Relaxed surfaces of Ba2O (P4/nmm)

Miller indices refer to the conventional cell with roughly a = 5.2 Å, c = 9.2 Å. A slab's termination, or an adsorbate's site, needn't be the most stable one. Unless it was free, the lattice is the bulk crystal's, which may come from another functional.

A (001) slab (8 Ba and 4 O atoms), relaxed in r2SCAN+rVV10:
12
Lattice="5.083 0 0 0 5.083 0 0 0 31.8635" pbc="T T F"
Ba 1.271 1.271 7.955
O 1.271 1.271 10.328
Ba 3.812 1.271 11.23
Ba 1.271 3.812 11.23
O 3.812 3.812 12.064
Ba 3.812 3.812 14.508
Ba 1.271 1.271 17.356
O 1.271 1.271 19.799
Ba 3.812 1.271 20.633
Ba 1.271 3.812 20.633
O 3.812 3.812 21.535
Ba 3.812 3.812 23.908

A (001) slab (12 Ba and 6 O atoms), relaxed in r2SCAN+rVV10:
18
Lattice="7.1884 0 0 0 7.1884 0 0 0 26.9911" pbc="T T F"
O 1.797 0 8.595
Ba 0.048 1.746 9.09
Ba 3.546 1.746 9.09
Ba 0.048 5.442 9.09
Ba 3.546 5.442 9.09
O 5.391 0 9.769
O 1.797 3.594 9.759
Ba 5.391 0 12.321
Ba 1.797 3.594 12.297
Ba 1.797 0 14.694
Ba 5.391 3.594 14.67
O 1.797 0 17.232
O 5.391 3.594 17.222
Ba 0.048 1.848 17.901
Ba 3.546 1.848 17.901
Ba 0.048 5.34 17.901
Ba 3.546 5.34 17.901
O 1.797 3.594 18.396

A (101) slab (16 Ba and 8 O atoms), relaxed in r2SCAN+rVV10:
24
Lattice="5.083 0 0 0 10.7656 0 0 0 31.4826" pbc="T T F"
Ba 3.812 10.288 7.823
Ba 3.812 6.096 8.415
O 1.271 10.764 8.516
O 3.812 8.268 9.46
Ba 1.271 2.166 9.566
Ba 1.271 8.856 10.142
Ba 3.812 7.74 12.336
O 1.271 8.451 12.832
Ba 3.812 3.688 13.01
Ba 1.271 10.618 13.956
O 3.812 5.857 14.151
Ba 1.271 6.545 14.64
Ba 3.812 5.386 16.843
O 1.271 6.075 17.332
Ba 3.812 1.313 17.526
Ba 1.271 8.243 18.473
O 3.812 3.481 18.651
Ba 1.271 4.191 19.146
Ba 3.812 3.075 21.341
Ba 3.812 9.766 21.917
O 1.271 3.664 22.023
O 3.812 1.168 22.967
Ba 1.271 5.835 23.068
Ba 1.271 1.643 23.66

A (313) slab (32 Ba and 16 O atoms), relaxed in r2SCAN+rVV10 with the first 18 atoms held:
48
Lattice="10.7656 0 0 -2.3999 15.8937 0 0 0 27.9265" pbc="T T F"
Ba -0.103 5.674 11.87
O 8.515 0.473 12.199
Ba 6.566 5.868 12.53
Ba 5.366 13.815 12.53
O 5.816 3.317 12.861
Ba 1.268 14.009 13.191
Ba -0.103 0.797 13.303
O 6.115 11.49 13.632
Ba 6.566 0.991 13.963
Ba 5.366 8.938 13.963
O 3.416 14.333 14.294
Ba 1.268 9.132 14.624
Ba 8.263 11.814 14.736
O 6.115 6.613 15.065
Ba 5.366 4.061 15.396
Ba 4.166 12.008 15.396
O 3.416 9.457 15.727
Ba 1.268 4.256 16.057
Ba 8.456 11.69 7.647
O -2.014 13.959 8.348
Ba 3.862 12.373 8.78
Ba 0.027 14.967 8.842
Ba 7.982 7.544 9.538
O 8.64 10.06 9.524
Ba 6.937 15.057 9.526
Ba 3.869 7.784 10.112
O 5.726 12.959 10.105
Ba -0.013 10.433 10.667
O 8.461 5.355 10.94
Ba 7.88 2.827 11.014
Ba 6.696 10.716 11.095
O 5.997 8.094 11.167
Ba 3.705 2.95 11.734
Ba 8.227 6.98 16.192
O 5.935 1.835 16.759
Ba 2.835 15.107 16.832
Ba 4.051 7.102 16.912
O 3.47 4.574 16.987
Ba -1.221 15.39 17.259
Ba 8.063 2.146 17.814
O 3.805 12.865 17.821
Ba 3.95 2.385 18.388
Ba 2.595 10.767 18.4
O 0.891 15.764 18.402
Ba -1.261 10.857 19.085
Ba 5.669 13.45 19.146
O 0.78 11.865 19.579
Ba 1.075 14.133 20.279

A (212) slab (24 Ba and 12 O atoms), relaxed in r2SCAN+rVV10 with the first 14 atoms held:
36
Lattice="10.7656 0 0 -2.3999 11.1097 0 0 0 28.3906" pbc="T T F"
O 8.515 1.258 12
O 5.816 4.163 12.29
Ba 5.366 9.88 12.658
Ba -0.103 1.722 13.053
Ba 1.268 10.158 13.288
Ba 6.566 2 13.683
O 6.115 7.717 14.05
O 3.416 10.622 14.34
Ba 5.366 5.229 14.708
Ba 8.263 8.18 15.103
Ba 1.268 5.507 15.338
Ba 4.166 8.458 15.733
O 6.115 3.065 16.1
O 3.416 5.971 16.39
Ba 8.407 7.119 8.061
O 8.707 9.459 8.479
Ba -0.022 10.528 8.855
Ba 3.805 7.977 9.109
Ba 6.9 10.725 9.491
O 8.558 5.812 10.172
O 5.661 8.75 10.344
Ba 7.838 3.376 10.549
Ba 3.715 3.639 11.21
Ba -0.086 6.31 11.24
Ba 6.62 6.68 11.639
Ba 5.311 0.549 16.752
Ba 1.252 0.918 17.15
Ba 8.216 3.59 17.181
Ba 4.093 3.852 17.842
O 3.871 9.588 18.047
O 3.374 1.417 18.219
Ba 2.631 7.614 18.899
Ba 5.727 10.362 19.281
Ba -1.212 7.81 19.536
O 0.825 8.88 19.912
Ba 3.524 0.109 20.33

A (213) slab (24 Ba and 12 O atoms), relaxed in r2SCAN+rVV10 with the first 14 atoms held:
36
Lattice="11.9053 0 0 2.1702 11.1568 0 0 0 26.8064" pbc="T T F"
O 7.972 5.976 11.522
O 9.328 2.238 11.592
Ba 3.86 2.144 11.947
Ba 7.565 0.265 12.019
Ba 7.565 3.739 12.942
Ba 11.27 1.86 13.014
O 5.802 1.766 13.368
O 9.328 9.186 13.438
Ba 3.86 9.091 13.793
Ba 7.565 7.213 13.865
Ba 7.565 10.686 14.788
Ba 11.27 8.808 14.86
O 5.802 8.714 15.214
O 7.158 4.976 15.284
Ba 12.012 7.774 7.89
Ba 8.143 10.631 8.246
O 13.223 9.725 8.471
Ba 9.812 0.513 9.192
Ba 3.488 9.849 9.364
O 9.935 10.297 9.688
O 11.388 6.485 9.936
Ba 6.095 6.168 10.013
Ba 9.842 4.451 10.188
Ba 9.69 8.039 11.054
Ba 1.454 6.114 11.319
Ba 1.771 4.838 15.487
Ba 5.44 2.913 15.752
Ba 5.287 6.501 16.619
Ba 9.035 4.783 16.793
O 3.741 4.466 16.87
O 5.195 0.654 17.118
Ba 11.642 1.102 17.442
Ba 5.318 10.439 17.614
O 1.907 1.227 18.335
Ba 6.986 0.321 18.56
Ba 3.117 3.178 18.917

A (214) slab (28 Ba and 14 O atoms), relaxed in r2SCAN+rVV10 with the first 18 atoms held:
42
Lattice="11.3659 0 0 4.5464 13.143 0 0 0 27.7339" pbc="T T F"
Ba 10.798 6.67 11.627
O 6.251 10.001 11.583
Ba 3.978 11.402 11.815
Ba 7.388 12.188 12.636
Ba 7.388 3.777 12.824
O 0.568 0.445 12.868
O 13.071 11.574 13.224
Ba 6.251 8.242 13.268
Ba 10.798 12.974 13.457
Ba 9.661 0.618 14.277
O 7.388 2.018 14.51
Ba 2.841 5.35 14.466
O 3.978 0.004 14.866
Ba 13.071 9.815 14.91
Ba 1.705 1.404 15.098
Ba 5.115 2.19 15.919
Ba 9.661 6.923 16.107
O 2.841 3.591 16.151
Ba 14.109 12.359 8.002
Ba 12.205 7.954 8.073
O 2.981 7.209 8.785
Ba 4.619 8.905 9.301
Ba 5.074 0.505 9.503
O 14.218 10.665 9.584
Ba 3.547 5.233 9.916
O 10.792 8.512 10.047
Ba 8.484 9.688 10.129
Ba 11.974 10.58 10.985
Ba 11.8 2.138 11.143
O 9.564 11.885 11.092
O 10.895 1.707 16.642
Ba 8.658 11.454 16.591
Ba 8.484 3.012 16.749
Ba 11.975 3.904 17.605
O 9.667 5.08 17.686
Ba 5.546 8.359 17.818
O 6.24 2.928 18.15
Ba 15.384 13.087 18.231
Ba 4.473 4.687 18.433
O 6.112 6.383 18.949
Ba 6.35 1.233 19.732
Ba 8.254 5.638 19.661

A (111) slab (20 Ba and 10 O atoms), relaxed in r2SCAN+rVV10:
30
Lattice="7.1884 0 0 3.5942 10.1479 0 0 0 32.6062" pbc="T T F"
Ba 3.08 5.354 8.364
Ba 9.043 9.389 8.416
O 3.057 7.461 9.387
O 7.342 9.203 10.152
Ba 5.199 7.746 10.935
Ba 3.229 1.21 11.109
Ba 8.753 7.572 11.537
Ba 6.76 3.881 11.595
O 6.847 6.106 12.516
O 3.553 7.719 13.228
Ba 10.698 9.991 14.129
Ba 8.881 6.083 14.55
Ba 5.29 6.367 14.562
Ba 3.563 2.599 15.334
O 3.491 4.929 16.05
O 7.291 6.455 16.557
Ba 7.22 8.785 17.272
Ba 5.492 5.018 18.044
Ba 1.901 5.301 18.056
Ba 7.273 1.394 18.477
O 7.229 3.665 19.378
O 3.936 5.278 20.09
Ba 4.022 7.504 21.011
Ba 2.029 3.813 21.069
Ba 3.96 0.027 21.497
Ba 5.584 3.639 21.672
O 3.44 2.182 22.454
O 7.726 3.924 23.219
Ba 1.739 1.996 24.19
Ba 7.703 6.031 24.243
